Relaxed structures from a DFT study of these cases:
- solid Zr(thd)3(NO3); molecular crystal, 2 formula units per primitive cell, hypothetical packing copied from the Hf analogue, an ordered model of a disordered crystal
- gaseous Zr(thd)3(NO3); 2 formula units per primitive cell, hypothetical packing copied from the Hf analogue, an ordered model of a disordered crystal

They can include metastable forms, forms that only their symmetry keeps from distorting, and reference structures, such as a clean host or a free molecule. Many lattices were held, and may come from another functional.

The crystal (ZrC33H57NO9), relaxed in rev-vdW-DF2 with the lattice free:
{"group": "P-1", "cell": {"a": 9.972, "b": 10.609, "c": 18.527, "alpha": 81.66, "beta": 75.58, "gamma": 86.6}, "sites": [["C", "2i", 0.0045, 0.2724, 0.435], ["C", "2i", 0.0075, 0.6299, 0.1021], ["C", "2i", 0.0485, 0.8465, 0.0218], ["C", "2i", 0.055, 0.8706, 0.7702], ["C", "2i", 0.0772, 0.095, 0.1895], ["C", "2i", 0.0967, 0.6449, 0.9632], ["C", "2i", 0.0991, 0.6397, 0.5802], ["C", "2i", 0.0995, 0.7074, 0.0331], ["C", "2i", 0.1154, 0.236, 0.378], ["C", "2i", 0.1185, 0.1046, 0.7346], ["C", "2i", 0.1335, 0.3401, 0.8721], ["C", "2i", 0.1703, 0.9658, 0.7362], ["C", "2i", 0.1801, 0.185, 0.1556], ["C", "2i", 0.1948, 0.6361, 0.4387], ["C", "2i", 0.2129, 0.0966, 0.4791], ["C", "2i", 0.219, 0.5992, 0.5177], ["C", "2i", 0.2225, 0.4196, 0.8151], ["C", "2i", 0.2273, 0.0253, 0.3548], ["C", "2i", 0.23, 0.1421, 0.3951], ["C", "2i", 0.2364, 0.9385, 0.6553], ["C", "2i", 0.2405, 0.4537, 0.5323], ["C", "2i", 0.2488, 0.7027, 0.0425], ["C", "2i", 0.2792, 0.9394, 0.7831], ["C", "2i", 0.3219, 0.1479, 0.1081], ["C", "2i", 0.3351, 0.0076, 0.0961], ["C", "2i", 0.3456, 0.2335, 0.0316], ["C", "2i", 0.3493, 0.6656, 0.5231], ["C", "2i", 0.3693, 0.2097, 0.3633], ["C", "2i", 0.3802, 0.4017, 0.7987], ["C", "2i", 0.4261, 0.2614, 0.8124], ["C", "2i", 0.4286, 0.4794, 0.8518], ["C", "2i", 0.4315, 0.1766, 0.1488], ["C", "2i", 0.446, 0.4562, 0.7167], ["H", "2i", 0.0002, 0.2335, 0.493], ["H", "2i", 0.0087, 0.3536, 0.0457], ["H", "2i", 0.0364, 0.1244, 0.704], ["H", "2i", 0.037, 0.8928, 0.0726], ["H", "2i", 0.0513, 0.1448, 0.9942], ["H", "2i", 0.0782, 0.1319, 0.7912], ["H", "2i", 0.0998, 0.9953, 0.1828], ["H", "2i", 0.0999, 0.5939, 0.4332], ["H", "2i", 0.116, 0.0447, 0.5039], ["H", "2i", 0.124, 0.9004, 0.9754], ["H", "2i", 0.1294, 0.974, 0.378], ["H", "2i", 0.1348, 0.5453, 0.9688], ["H", "2i", 0.1499, 0.4043, 0.527], ["H", "2i", 0.1587, 0.9489, 0.6216], ["H", "2i", 0.1641, 0.6973, 0.9126], ["H", "2i", 0.1777, 0.2573, 0.9005], ["H", "2i", 0.1878, 0.74, 0.4231], ["H", "2i", 0.2044, 0.1687, 0.7059], ["H", "2i", 0.2147, 0.1757, 0.5114], ["H", "2i", 0.2368, 0.0534, 0.2943], ["H", "2i", 0.2375, 0.9629, 0.8408], ["H", "2i", 0.2547, 0.7431, 0.0932], ["H", "2i", 0.2565, 0.4236, 0.5889], ["H", "2i", 0.2616, 0.9839, 0.0647], ["H", "2i", 0.2668, 0.2168, 0.0018], ["H", "2i", 0.2806, 0.8411, 0.655], ["H", "2i", 0.2827, 0.6003, 0.3972], ["H", "2i", 0.2902, 0.6043, 0.0472], ["H", "2i", 0.2992, 0.0303, 0.4866], ["H", "2i", 0.3131, 0.8385, 0.7863], ["H", "2i", 0.3134, 0.9584, 0.3624], ["H", "2i", 0.3152, 0.7586, 0.9932], ["H", "2i", 0.3184, 0.9429, 0.1496], ["H", "2i", 0.3189, 0.007, 0.6284], ["H", "2i", 0.3316, 0.4242, 0.4903], ["H", "2i", 0.3367, 0.7701, 0.5132], ["H", "2i", 0.3394, 0.3348, 0.0393], ["H", "2i", 0.3704, 0.6386, 0.579], ["H", "2i", 0.3704, 0.9983, 0.7567], ["H", "2i", 0.3742, 0.2913, 0.3932], ["H", "2i", 0.3837, 0.2455, 0.3033], ["H", "2i", 0.3842, 0.4431, 0.9113], ["H", "2i", 0.3858, 0.2037, 0.7779], ["H", "2i", 0.3916, 0.2194, 0.8717], ["H", "2i", 0.3964, 0.5803, 0.8418], ["H", "2i", 0.4144, 0.5565, 0.7046], ["H", "2i", 0.4146, 0.4022, 0.6772], ["H", "2i", 0.4207, 0.1139, 0.2027], ["H", "2i", 0.4224, 0.2763, 0.1597], ["H", "2i", 0.4395, 0.6369, 0.4801], ["H", "2i", 0.4405, 0.5503, 0.2928], ["H", "2i", 0.4406, 0.9876, 0.0631], ["H", "2i", 0.4485, 0.2125, 0.9962], ["H", "2i", 0.4553, 0.1427, 0.3706], ["H", "2i", 0.4576, 0.5265, 0.1593], ["H", "2i", 0.4601, 0.7456, 0.2036], ["H", "2i", 0.4642, 0.8406, 0.8865], ["N", "2i", 0.149, 0.6248, 0.2574], ["O", "2i", 0.0166, 0.6208, 0.2685], ["O", "2i", 0.0677, 0.5321, 0.1318], ["O", "2i", 0.091, 0.7543, 0.76], ["O", "2i", 0.1023, 0.589, 0.6472], ["O", "2i", 0.1296, 0.2787, 0.308], ["O", "2i", 0.1635, 0.3044, 0.1617], ["O", "2i", 0.1784, 0.5171, 0.777], ["O", "2i", 0.2095, 0.7216, 0.259], ["O", "2i", 0.2136, 0.5175, 0.2441], ["Zr", "2i", 0.019, 0.4107, 0.2388]]}

A free molecule (33 C, 57 H, 1 N, 9 O and 1 Zr atoms), relaxed in rev-vdW-DF2:
101
pbc="F F F"
H -1.882 0.686 3.634
H -2.312 -0.71 -4.461
H 4.199 -0.539 1.685
H -2.981 4.05 3.991
H -1.758 2.829 4.404
H -3.397 2.325 3.898
H -3.78 4.358 1.626
H -4.135 2.617 1.453
H -3.038 3.419 0.296
H -0.704 4.162 1.021
H -0.198 3.973 2.721
H -1.48 5.14 2.305
H 0.351 -3.377 3.694
H 1.004 -1.719 3.575
H 0.696 -2.659 2.09
H -1.685 -3.151 1.341
H -3.071 -2.586 2.314
H -2.02 -3.886 2.938
H -2.657 -1.267 4.477
H -0.984 -0.903 4.993
H -1.595 -2.571 5.049
H -1.974 3.911 -4.626
H -0.685 2.678 -4.708
H -1.094 3.434 -3.144
H -4.169 3.402 -3.44
H -4.465 1.788 -2.737
H -3.278 2.885 -1.977
H -3.637 2.37 -5.673
H -2.395 1.109 -5.839
H -3.945 0.744 -5.025
H 0.327 -4.342 -3.929
H 0.895 -3.126 -2.744
H 0.615 -2.654 -4.44
H -1.633 -4.909 -2.415
H -2.738 -3.629 -1.844
H -1.067 -3.7 -1.223
H -1.754 -2.617 -5.374
H -3.153 -2.928 -4.305
H -2.067 -4.257 -4.773
H 2.064 3.419 1.709
H 3.789 3.193 1.336
H 3.308 3.853 2.923
H 4.625 2.054 4.082
H 5.131 1.367 2.523
H 4.344 0.331 3.75
H 0.927 1.909 3.477
H 2.197 2.384 4.648
H 1.882 0.659 4.315
H 4.648 -1.267 -1.978
H 3.085 -2.001 -2.416
H 4.537 -3.032 -2.225
H 3.313 -4.49 -0.582
H 1.836 -3.482 -0.677
H 2.601 -3.804 0.903
H 5.522 -3.423 0.057
H 4.801 -2.71 1.516
H 5.655 -1.673 0.336
O 2.102 2.605 -3.227
O -1.144 1.729 0.573
O -0.67 -0.866 0.964
O -1.367 1.22 -1.934
O -0.621 -1.308 -1.668
O 1.364 1.082 1.095
O 1.779 -0.956 -0.544
O 1.231 0.657 -2.631
O 1.124 2.334 -1.255
C -1.515 0.599 2.617
C -1.831 -0.469 -3.521
C 3.26 -0.328 1.186
C -1.559 1.733 1.786
C -1.096 -0.658 2.163
C -1.882 0.852 -3.054
C -1.227 -1.5 -2.787
C 2.497 0.774 1.61
C 2.86 -1.151 0.125
C -2.593 3.056 3.722
C -3.35 3.383 1.348
C -1.061 4.151 2.06
C 0.324 -2.448 3.103
C -2.031 -2.946 2.364
C -1.619 -1.635 4.47
C -1.513 3.065 -4.091
C -3.691 2.547 -2.938
C -3.168 1.512 -5.166
C 0.248 -3.288 -3.617
C -1.693 -3.852 -2.113
C -2.102 -3.191 -4.501
C 3.034 3.132 2.136
C 4.347 1.334 3.296
C 1.927 1.663 3.86
C 4.005 -2.15 -1.834
C 2.8 -3.609 -0.163
C 4.987 -2.541 0.444
C -2.143 3.069 2.257
C -1.12 -1.906 3.047
C -2.573 1.974 -3.833
C -1.219 -2.953 -3.271
C 2.974 1.71 2.729
C 3.684 -2.356 -0.339
N 1.517 1.899 -2.42
Zr 0.105 0.395 -0.575

A free molecule (33 C, 57 H, 1 N, 9 O and 1 Zr atoms), relaxed in rev-vdW-DF2:
101
pbc="F F F"
H -1.598 0.852 3.726
H -2.662 -0.861 -4.228
H 4.307 -0.555 1.391
H -2.64 4.241 4.039
H -1.416 3.01 4.419
H -3.089 2.522 4.019
H -3.553 4.51 1.717
H -3.958 2.774 1.607
H -2.907 3.522 0.373
H -0.52 4.215 0.948
H 0.074 4.059 2.623
H -1.199 5.249 2.242
H 0.566 -3.255 3.756
H 1.245 -1.619 3.525
H 0.8 -2.602 2.105
H -1.641 -3.054 1.557
H -2.935 -2.425 2.614
H -1.867 -3.73 3.198
H -1.249 -2.361 5.227
H -2.326 -1.052 4.694
H -0.611 -0.71 5.068
H -4.449 3.267 -3.225
H -3.454 2.799 -1.813
H -4.676 1.67 -2.461
H -4.053 2.178 -5.465
H -2.818 0.916 -5.674
H -4.309 0.573 -4.746
H -2.352 3.765 -4.579
H -1.364 3.345 -3.149
H -1.054 2.546 -4.714
H -0.005 -4.475 -3.811
H 0.69 -3.205 -2.758
H 0.212 -2.813 -4.43
H -1.774 -4.977 -2.062
H -2.816 -3.675 -1.425
H -1.086 -3.715 -0.995
H -2.246 -2.819 -5.085
H -3.512 -3.075 -3.849
H -2.485 -4.428 -4.376
H 5.334 1.361 2.094
H 4.617 0.378 3.406
H 4.951 2.104 3.663
H 2.574 2.497 4.388
H 2.208 0.77 4.13
H 1.218 2.012 3.322
H 3.946 3.178 0.95
H 3.587 3.894 2.546
H 2.254 3.449 1.434
H 4.502 -1.4 -2.269
H 2.896 -2.104 -2.583
H 4.332 -3.167 -2.455
H 3.184 -4.546 -0.698
H 1.729 -3.505 -0.726
H 2.587 -3.803 0.81
H 5.454 -3.518 -0.229
H 4.845 -2.744 1.251
H 5.646 -1.765 -0.013
O 1.84 2.556 -3.451
O -1.062 1.783 0.587
O -0.596 -0.805 1.03
O -1.503 1.164 -1.869
O -0.724 -1.348 -1.579
O 1.473 1.112 0.941
O 1.737 -0.977 -0.661
O 1.054 0.611 -2.736
O 1.018 2.327 -1.405
C -1.304 0.726 2.689
C -2.099 -0.584 -3.345
C 3.341 -0.338 0.95
C -1.39 1.833 1.826
C -0.935 -0.551 2.249
C -2.109 0.755 -2.928
C -1.433 -1.586 -2.625
C 2.632 0.794 1.387
C 2.855 -1.179 -0.059
C -2.283 3.232 3.778
C -3.162 3.518 1.441
C -0.819 4.242 2.005
C 0.514 -2.347 3.135
C -1.902 -2.809 2.596
C -1.299 -1.444 4.62
C -3.927 2.431 -2.734
C -3.547 1.338 -4.964
C -1.842 2.942 -4.053
C -0.054 -3.408 -3.541
C -1.806 -3.907 -1.802
C -2.49 -3.35 -4.152
C 4.606 1.367 2.921
C 2.238 1.759 3.642
C 3.247 3.156 1.802
C 3.848 -2.261 -2.057
C 2.72 -3.642 -0.272
C 4.966 -2.612 0.164
C -1.916 3.196 2.291
C -0.918 -1.771 3.173
C -2.866 1.847 -3.689
C -1.473 -3.059 -3.043
C 3.203 1.753 2.441
C 3.619 -2.417 -0.54
N 1.332 1.865 -2.582
Zr 0.079 0.393 -0.604
